Relaxed crystal structures

LiSnBr3 (P63), relaxed in r2SCAN+rVV10:
{"group": "P6_3", "cell": {"a": 7.157, "c": 6.499}, "sites": [["Li", "2a", 0, 0, 0.06], ["Sn", "2b", "1/3", "2/3", 0.0806], ["Br", "6c", 0.2841, 0.3235, 0.821]]}

NaSnBr3 (P63), relaxed in r2SCAN+rVV10:
{"group": "P6_3", "cell": {"a": 7.231, "c": 6.989}, "sites": [["Na", "2a", 0, 0, 0.06], ["Sn", "2b", "1/3", "2/3", 0.0369], ["Br", "6c", 0.3161, 0.3339, 0.8114]]}

NaSnBr3 (P31c), relaxed in r2SCAN+rVV10:
{"group": "P31c", "cell": {"a": 7.27, "c": 13.834}, "sites": [["Na", "2b", "1/3", "2/3", 0.506], ["Na", "2b", "1/3", "2/3", 0.7761], ["Sn", "2a", 0, 0, 0.9987], ["Sn", "2b", "1/3", "2/3", 0.2363], ["Br", "6c", 0.3501, 0.3364, 0.1347], ["Br", "6c", 0.6677, 0.6784, 0.3842]]}

LiGeBr3 (R3c), relaxed in r2SCAN:
{"group": "R3c", "cell": {"a": 7.128, "c": 19.977}, "sites": [["Li", "6a", 0, 0, 0], ["Ge", "6a", 0, 0, 0.1697], ["Br", "18b", 0.0153, 0.4008, 0.2641]]}

LiSnBr3 (R3c), relaxed in r2SCAN:
{"group": "R3c", "cell": {"a": 7.357, "c": 19.408}, "sites": [["Li", "6a", 0, 0, 0], ["Sn", "6a", 0, 0, 0.1865], ["Br", "18b", 0.0108, 0.413, 0.263]]}

LiSnBr3 (R3c), relaxed in PBEsol:
{"group": "R3c", "cell": {"a": 7.19, "c": 18.971}, "sites": [["Li", "6a", 0, 0, 0], ["Sn", "6a", 0, 0, 0.1908], ["Br", "18b", 0.0095, 0.3968, 0.2596]]}

LiGeBr3 (R-3), relaxed in r2SCAN+rVV10:
{"group": "R-3", "cell": {"a": 6.802, "c": 19.525}, "sites": [["Li", "6c", 0, 0, 0.3399], ["Ge", "6c", 0, 0, 0.1449], ["Br", "18f", 0.3263, -0.0007, 0.2543]]}
